Relaxed structures: amorphous In67Zn15Sn9W9 oxide

A learned potential made each cell by melting and quenching, and DFT then relaxed it at 0 K.

A cell of the glass, with its volume free (In26O62Sn4W3Zn6), relaxed in r2SCAN+rVV10:
101
Lattice="10.9507 0 0 0 10.9507 0 0 0 10.9507" pbc="T T T"
O 3.538 0.996 0.059
O 6.581 7.628 0.06
O 8.215 9.787 0.146
O 3.118 8.767 0.314
O 6.41 1.767 0.537
O 0.981 5.975 0.477
In 10.52 1.973 0.582
In 1.902 10.437 0.633
O 2.276 3.289 0.823
O 3.867 6.421 1.008
O 5.611 9.797 1.196
O 10.882 9.287 1.281
In 10.635 7.189 1.539
O 6.058 5.044 1.581
Sn 7.346 8.669 1.627
O 0.829 0.858 1.715
In 4.924 0.851 1.725
Zn 6.825 3.21 1.685
In 3.88 4.38 1.76
O 9.161 1.386 2.009
In 4.115 8.386 2.145
O 8.665 7.232 2.351
O 3.256 10.53 2.368
O 4.934 2.76 2.736
O 8.219 3.985 2.712
In 10.315 10.644 2.862
O 8.189 9.887 2.988
O 5.996 7.74 3.094
O 1.018 6.983 3.236
In 7.267 5.723 3.308
O 3.3 5.019 3.606
In 9.296 2.596 3.69
O 5.142 0.087 3.811
O 3.387 8.453 4.118
O 1.595 10.246 4.292
W 3.258 10.948 4.308
O 2.792 1.729 4.369
O 10.83 3.859 4.448
In 1.441 5.246 4.415
Zn 8.983 7.899 4.482
O 10.491 9.076 4.519
In 6.977 10.543 4.515
O 10.429 1.023 4.618
O 7.648 1.648 4.747
O 5.771 5.188 4.723
In 4.428 3.533 4.773
Sn 1.377 8.211 4.825
In 4.737 6.953 4.86
O 8.505 6.159 4.973
In 0.954 2.313 5.633
O 8.256 9.351 5.672
O 2.474 3.815 5.856
O 0.313 6.554 5.865
O 2.945 6.652 6.011
O 3.663 10.645 6.043
In 10.084 10.469 6.201
O 5.481 2.405 6.287
In 9.685 5.037 6.254
O 6.484 0.071 6.556
W 7.333 2.048 6.555
O 7.985 3.7 6.557
O 5.315 8.082 6.597
O 1.438 8.918 6.788
O 0.683 0.751 7.127
O 8.888 1.115 7.117
O 10.872 3.484 7.115
In 7.19 9.146 7.44
O 4.804 4.893 7.526
In 2.743 5.062 7.498
In 3.385 8.116 7.553
In 4.792 0.48 7.7
Zn 5.94 6.39 7.668
In 0.058 7.583 7.797
O 7.567 7.249 7.951
O 9.699 9.259 8.094
Zn 1.726 10.52 8.193
O 9.943 5.828 8.277
O 6.899 1.96 8.511
In 10.395 2.007 8.454
O 3.57 9.939 8.63
O 3.961 2.155 8.669
O 1.853 6.759 8.683
In 5.642 3.55 8.861
O 2.021 4.01 9.135
O 6.252 10.278 9.055
O 4.566 7.173 9.28
Zn 8.365 6.488 9.487
O 6.889 5.11 9.622
In 0.266 5.05 9.747
O 1.292 1.6 9.781
O 0.963 9.728 9.779
O 9.612 0.668 9.946
O 10.066 3.378 10.14
In 7.495 0.637 10.206
W 2.796 2.547 10.195
In 4.975 9.089 10.183
Sn 9.982 9.491 10.208
O 9.779 7.464 10.429
O 4.409 3.992 10.537
Zn 2.463 7.009 10.616
Sn 5.508 5.956 10.807

A cell of the glass, with its volume free (In26O63Sn3W4Zn6), relaxed in r2SCAN+rVV10:
102
Lattice="11.2013 0 0 0 11.2013 0 0 0 11.2013" pbc="T T T"
O 4.654 10.779 0.089
In 2.014 5.121 0.34
O 0.464 6.561 0.39
O 5.71 2.707 0.56
O 10.57 1.113 0.9
O 7.795 10.174 0.881
O 8.918 7.423 1.012
Zn 4.476 1.307 1.137
O 6.245 5.739 1.142
O 5.708 8.512 1.058
W 3.906 8.876 1.197
O 0.766 3.572 1.316
O 2.626 1.608 1.444
In 7.411 4.061 1.683
O 9.425 4.609 1.78
Sn 10.355 6.328 1.941
O 3.155 4.617 2.026
O 3.412 7.374 2.084
In 10.219 2.696 2.199
O 3.369 10.169 2.252
In 7.47 0.354 2.422
In 7.639 8.466 2.423
O 8.216 2.235 2.496
In 4.852 5.654 2.67
O 5.478 1.031 2.835
Sn 2.171 3.025 2.758
O 6.071 4.025 3.282
O 0.612 5.913 3.258
O 8.655 10.169 3.39
O 9.345 7.202 3.484
O 0.43 2.816 3.848
O 6.842 6.92 3.878
O 6.123 9.518 3.864
In 4.388 10.712 4.077
Sn 5.481 2.503 4.341
O 3.491 2.969 4.295
In 2.146 7.002 4.296
O 8.84 4.691 4.454
O 3.493 8.733 4.472
O 4.109 6.049 4.594
In 11.099 4.531 4.916
W 8.47 6.407 4.942
O 2.698 0.208 5.014
In 5.25 7.775 5.228
In 7.778 10.022 5.255
O 5.659 0.819 5.442
O 0.989 8.161 5.619
O 1.627 5.367 5.732
O 8.763 8.122 5.764
In 3.484 4.431 5.968
O 5.557 3.491 6.126
O 10.064 5.962 6.067
In 2.328 9.645 6.119
O 8.567 0.304 6.404
O 7.148 6.149 6.386
Zn 2.202 1.212 6.605
O 6.457 8.942 6.567
O 10.995 2.819 6.838
Zn 10.313 0.859 6.861
O 3.813 8.271 6.962
O 0.767 11.03 6.961
In 0.26 7.056 7.191
O 3.2 2.695 7.254
In 5.143 1.457 7.393
In 6.832 4.44 7.518
O 3.546 11.012 7.644
O 3.966 5.469 7.705
In 7.896 7.912 7.726
Zn 5.051 9.532 7.778
O 8.877 4.327 8.047
Zn 7.952 0.109 8.247
O 6.966 2.358 8.273
W 10.55 3.847 8.302
O 10.031 8.128 8.278
O 0.378 5.307 8.476
O 6.042 10.993 8.552
In 3.41 7.246 8.723
O 1.473 8.16 8.715
In 0.204 10.064 8.76
O 9.842 0.306 8.882
In 3.725 3.909 9.082
O 5.843 4.395 9.398
O 7.74 6.615 9.376
O 8.062 9.416 9.412
O 4.667 1.985 9.516
O 5.267 8.175 9.455
In 3.483 0.186 9.682
O 10.642 2.894 9.766
O 1.481 0.266 9.896
W 6.686 2.579 10.184
O 2.104 3.524 10.2
In 9.271 7.841 10.247
O 3.625 5.964 10.413
In 5.904 6.321 10.396
O 7.508 0.983 10.497
In 6.359 9.887 10.457
Zn 1.059 8.17 10.73
O 10.73 9.372 10.722
O 7.953 3.667 10.768
In 9.414 11.09 10.932
O 2.834 8.856 10.951
In 1.036 1.932 11.063

A cell of the glass, with its volume free (In26O62Sn4W3Zn6), relaxed in r2SCAN+rVV10:
101
Lattice="11.0598 0 0 0 11.0598 0 0 0 11.0598" pbc="T T T"
O 6.379 1.347 0.1
In 7.12 3.443 0.203
W 10.258 0.326 0.264
O 8.968 4.478 0.254
O 3.373 0.109 0.529
In 10.256 6.115 0.488
In 4.379 1.907 0.59
Sn 1.923 4.368 0.554
In 8.41 8.696 0.583
O 10.157 2.144 0.671
O 2.121 8.78 0.795
O 8.68 10.88 1.184
O 2.537 2.64 1.293
O 3.033 5.79 1.31
In 4.054 9.354 1.477
O 10.228 7.867 1.555
O 0.336 0.081 1.702
O 0.314 4.746 1.66
In 6.88 0.731 2.124
Zn 2.122 0.898 2.105
O 7.669 2.791 2.138
In 9.672 3.661 2.233
O 5.827 10.05 2.318
O 7.698 7.855 2.353
In 0.851 8.906 2.41
O 5.035 1.839 2.594
O 4.353 7.837 2.9
O 2.599 10.255 3.112
O 8.885 5.328 3.245
Zn 9.364 7.278 3.196
In 3.065 6.326 3.318
O 1.138 7.104 3.493
In 6.194 8.436 3.625
O 10.47 9.678 3.72
Zn 4.936 3.226 3.801
In 10.327 0.674 3.871
O 7.973 0.677 3.966
O 9.805 2.665 4.078
O 1.324 1.364 4.213
Zn 7.797 2.688 4.226
O 3.553 4.439 4.457
In 7.738 5.651 4.885
O 6.381 3.803 4.954
O 6.066 6.798 4.99
Sn 2.455 10.832 4.996
O 9.672 7.142 5.154
O 7.402 9.407 5.189
In 2.111 3.13 5.405
In 0.632 6.388 5.36
O 0.411 4.354 5.468
O 2.863 6.833 5.587
In 10.241 9.058 5.729
W 7.609 0.031 5.766
O 9.649 0.058 5.849
O 5.922 0.665 5.796
O 3.273 1.416 5.944
O 1.236 9.586 5.967
In 4.604 5.9 6.123
O 3.836 9.878 6.182
O 8.194 2.113 6.292
In 9.851 3.491 6.445
O 8.141 4.878 6.742
In 6.695 3.186 7.23
In 2.608 8.351 7.158
Sn 4.463 0.406 7.315
O 0.833 6.954 7.399
O 2.222 3.649 7.467
O 5.145 4.556 7.599
O 7.795 10.818 7.59
O 10.768 2.07 7.792
O 10.1 9.24 7.781
In 9.938 0.179 8.039
O 4.445 7.301 7.982
O 7.125 7.672 8.041
O 5.696 1.636 8.321
O 10.141 4.714 8.363
In 1.167 5.18 8.49
O 5.292 9.91 8.454
O 3.022 0.568 8.709
In 1.646 2.042 8.685
In 8.206 5.855 8.691
W 5.762 8.235 9.101
O 1.986 8.767 9.119
O 7.634 3.702 9.175
In 10.999 8.136 9.232
In 6.936 0.273 9.477
Sn 4.844 5.124 9.481
O 8.984 1.038 9.746
In 9.787 3.136 9.742
O 2.949 5.324 9.786
O 6.345 6.291 9.904
O 0.566 0.525 9.963
O 0.938 3.525 10.037
O 9.164 7.161 10.048
Zn 2.314 10.354 10.152
O 0.802 6.444 10.273
O 6.964 9.323 10.261
O 4.554 8.099 10.578
O 10.127 9.651 10.575
Zn 2.661 7.272 10.73
O 5.085 3.783 10.926

A cell of the glass, with its volume free (In26O62Sn3W4Zn5), relaxed in r2SCAN+rVV10:
100
Lattice="10.9714 0 0 0 10.9714 0 0 0 10.9714" pbc="T T T"
In 4.923 3.743 0.015
W 10.402 3.354 0.192
O 0.437 4.971 0.187
In 10.592 7.087 0.171
In 7.569 5.313 0.307
O 8.257 0.312 0.55
O 6.206 7.009 0.674
O 1.318 8.064 0.72
O 6.578 2.726 0.843
O 2.38 10.792 0.862
O 0.979 2.642 1.078
In 4.18 7.075 1.099
O 5.42 0.062 1.248
O 8.993 6.447 1.244
In 2.127 4.506 1.433
O 9.388 3.211 1.613
O 10.623 10.695 1.61
O 3.782 3.136 1.845
In 3.65 1.012 1.944
O 7.371 8.962 1.948
O 6.78 5.077 2.32
In 1.541 9.483 2.358
Zn 0.496 1.331 2.506
O 3.614 8.612 2.477
O 3.419 5.81 2.582
Zn 7.548 6.968 2.566
In 8.689 10.447 2.583
In 7.529 3.2 2.774
In 5.476 9.553 2.813
O 0.977 4.477 3.224
O 2.013 0.474 3.344
O 8.026 1.278 3.443
In 4.35 4.238 3.727
O 4.651 0.329 3.809
O 1.088 8.083 3.844
O 10.681 2.191 4.088
O 5.5 7.903 4.235
O 6.026 3.125 4.274
O 8.928 3.973 4.347
O 8.3 7.301 4.33
In 3.257 7.455 4.314
O 9.862 10.236 4.343
Zn 6.356 0.872 4.427
O 7.08 9.902 4.388
W 10.865 4.022 4.539
In 10.185 8.16 4.779
In 3.006 0.473 5.196
O 3.528 2.763 5.176
O 3.606 5.586 5.241
O 10.536 5.807 5.194
In 9.207 1.058 5.272
In 8.15 5.449 5.548
O 3.133 9.225 5.498
W 6.752 8.509 5.599
O 0.808 3.667 6.043
O 7.179 1.148 6.199
O 6.644 6.713 6.192
In 5.576 2.669 6.326
O 1.308 0.165 6.508
O 8.401 8.751 6.486
In 2.814 4.18 6.568
O 10.84 8.082 6.792
O 4.366 0.946 6.921
In 1.701 9.139 6.932
O 5.83 9.356 6.862
O 6.815 4.181 6.96
O 9.671 2.061 7.063
O 9.119 5.095 7.381
In 0.021 5.93 7.404
Zn 7.322 0.105 7.894
In 0.151 0.991 8.02
O 4.203 3.248 7.962
O 1.85 5.268 8.015
O 4.628 7.071 8.025
In 6.338 5.987 8.137
In 8.325 3.302 8.221
Sn 9.273 8.446 8.342
O 9.167 10.494 8.486
W 3.631 1.449 8.572
O 1.953 2.002 8.651
O 1.891 8.162 8.673
Zn 4.933 8.968 8.669
O 3.519 10.603 8.849
O 7.134 1.765 9.009
O 7.538 7.551 8.993
O 10.331 6.923 9.106
In 3.043 6.533 9.159
O 0.593 10.495 9.468
O 6.36 10.18 9.583
O 6.329 4.69 9.764
O 10.301 1.852 10.051
O 9.108 4.178 10.08
O 4.498 1.795 10.194
In 2.263 9.469 10.289
O 3.979 8.217 10.375
O 9.34 8.852 10.58
Sn 9.961 10.777 10.605
Sn 6.507 0.961 10.771
O 3.45 5.26 10.842
In 7.191 8.649 10.815

A cell of the glass, with its volume free (In26O62Sn4W3Zn6), relaxed in r2SCAN+rVV10:
101
Lattice="10.9083 0 0 0 10.9083 0 0 0 10.9083" pbc="T T T"
In 5.527 4.538 0.138
Zn 10.283 4.069 0.337
O 6.643 6.226 0.287
O 6.632 10.458 0.304
In 2.194 1.369 0.486
O 4.316 8.607 0.49
Zn 0.47 9.758 0.549
W 8.293 0.206 0.609
O 8.571 1.989 0.569
O 1.104 3.16 0.714
O 3.592 4.847 0.909
In 3.257 6.924 0.954
In 0.113 6.943 1.328
O 1.689 8.338 1.379
In 5.059 0.524 1.63
O 3.733 2.156 1.714
O 9.452 10.228 1.669
O 9.262 4.561 1.967
O 7.056 8.285 1.962
O 1.317 0.107 2.071
O 6.326 4.205 2.062
In 7.708 6.169 2.114
O 6.997 0.917 2.398
In 7.895 2.893 2.399
In 2.514 3.74 2.453
O 9.485 7.213 2.549
O 1.275 5.645 2.699
O 3.673 7.436 3.076
In 2.421 9.447 3.118
O 4.417 10.152 3.097
In 5.566 8.373 3.44
In 0.14 1.119 3.529
In 8.825 8.935 3.493
O 9.396 2.427 3.746
O 1.113 2.91 3.746
In 10.53 4.473 3.749
O 6.43 6.396 3.9
In 5.447 4.419 4.021
O 3.456 4.742 4.106
O 10.191 10.345 4.283
O 6.719 2.762 4.382
Sn 2.342 6.464 4.371
O 1.252 8.229 4.379
O 7.028 9.541 4.453
In 6.563 0.63 4.572
O 4.063 1.963 4.605
O 8.572 4.918 4.679
O 2.437 10.628 5.186
O 0.789 5.464 5.336
O 8.949 7.72 5.255
Sn 8.407 3.072 5.557
Sn 7.477 6.461 5.75
W 3.511 0.995 5.949
O 8.199 1.096 5.934
O 6.154 4.812 6.026
Zn 9.597 10.521 6.046
O 5.145 10.858 6.022
Zn 10.256 6.538 6.114
O 3.067 7.305 6.051
O 10.263 3.347 6.25
Zn 1.322 3.89 6.436
In 1.539 8.9 6.43
O 6.006 7.591 6.543
O 2.098 2.102 6.594
O 4.829 2.385 7.167
O 8.7 5.864 7.32
O 0.234 10.383 7.275
In 6.309 9.523 7.369
O 8.358 9.957 7.425
O 7.553 3.204 7.498
O 3.94 4.811 7.464
O 10.896 7.698 7.486
W 5.579 4.082 7.635
In 4.192 7.023 7.799
O 3.33 0.202 7.9
In 8.208 1.17 8.166
In 9.771 4.054 8.179
In 1.089 1.081 8.316
O 0.958 4.736 8.253
O 2.399 8.402 8.331
O 6.31 0.458 8.619
O 10.104 1.978 8.675
O 6.099 5.437 8.747
In 9.601 8.9 8.707
O 5.111 8.66 8.862
Sn 4.572 1.42 8.984
In 1.082 6.873 9.057
Zn 7.94 6.115 9.308
O 2.676 2.355 9.426
O 7.864 8.014 9.431
O 5.47 3.148 9.538
O 3.151 6.269 9.663
In 3.336 9.555 9.719
O 9.045 10.728 9.95
In 2.229 4.315 9.988
O 8.977 4.631 9.964
O 1.447 10.78 10.11
O 10.742 8.24 10.352
O 4.12 0.388 10.663
O 0.712 5.659 10.776
In 6.307 8.316 10.767

A cell of the glass, with its volume free (In26O63Sn3W4Zn6), relaxed in r2SCAN+rVV10:
102
Lattice="10.9716 0 0 0 10.9716 0 0 0 10.9716" pbc="T T T"
In 7.628 2.864 0.136
O 3.011 6.65 0.182
O 7.677 7.759 0.185
O 10.577 7.129 0.278
O 1.261 1.36 0.541
O 4.037 9.302 0.554
In 4.746 5.253 0.66
W 10.162 4.866 0.799
Zn 10.596 10.714 1.165
O 10 3.2 1.333
O 0.971 5.119 1.27
In 1.392 7.473 1.391
O 1.326 9.588 1.391
O 6.475 4.147 1.464
O 8.273 1.483 1.635
W 7.108 10.962 1.559
O 5.772 1.257 1.776
In 9.008 7.89 1.769
O 8.733 9.979 1.797
In 2.16 2.662 1.887
O 9.123 5.641 2.046
O 5.206 6.589 2.23
O 3.673 4.065 2.353
In 4.322 8.576 2.439
O 6.203 9.751 2.694
In 5.391 2.936 2.885
O 2.948 1.04 2.96
In 7.099 5.569 3.035
O 10.788 7.734 2.989
O 10.777 0.323 3.114
O 2.541 7.321 3.1
In 9.705 2.126 3.211
Zn 1.619 10.403 3.151
O 0.706 3.057 3.283
O 7.792 7.44 3.411
O 8.105 3.627 3.803
In 3.889 5.849 3.806
O 3.473 9.71 4.063
O 5.628 4.61 4.295
O 8.511 0.865 4.483
O 0.674 5.592 4.453
In 6.695 8.763 4.544
W 0.651 7.416 4.631
O 5.17 1.82 4.683
Sn 3.589 0.586 4.836
O 5.038 7.51 4.792
O 0.867 9.387 4.758
In 10.03 10.445 5.02
Sn 1.203 3.657 5.082
O 3.096 4.532 5.27
O 10.145 3.115 5.363
O 8.562 5.713 5.505
O 2.088 1.824 5.586
W 8.545 3.974 5.617
In 6.934 0.873 5.723
O 2.241 7.282 5.663
O 8.351 9.306 5.662
O 5.587 10.237 5.802
In 4.854 3.539 6.045
O 10.47 7.486 5.976
In 3.79 8.65 6.021
O 6.976 3.068 6.236
O 3.181 10.572 6.712
O 10.56 0.174 7.01
O 1.024 4.283 6.963
In 8.601 7.712 6.989
In 2.502 5.777 7.117
In 1.536 0.762 7.341
O 4.622 1.865 7.339
O 8.874 3.912 7.528
O 7.09 6.474 7.685
O 3.864 7.297 7.707
O 7.276 0.718 7.794
O 4.13 4.446 7.878
Zn 5.316 6.048 8.03
In 5.174 10.908 8.076
In 10.516 4.986 8.212
Zn 7.532 2.65 8.3
O 9.598 6.762 8.641
O 8.718 9.101 8.631
In 9.197 0.128 8.679
O 1.265 6.332 8.737
O 1.871 2.108 8.832
O 5.518 9.069 8.834
Sn 4.029 2.614 9.131
In 10.908 8.348 9.485
O 1.981 9.115 9.455
O 6.132 2.995 9.616
O 9.122 1.982 9.695
In 7.664 6.322 9.698
O 4.067 0.698 9.773
In 3.899 8.065 9.768
Zn 7.136 9.055 9.841
Zn 0.189 2.109 10.039
O 0.117 4.135 10.043
O 5.503 6.266 9.994
In 1.96 5.11 10.244
O 10.556 10.407 10.186
O 8.667 4.722 10.534
O 3.433 3.733 10.691
O 6.931 10.76 10.789
In 2.496 10.657 10.859
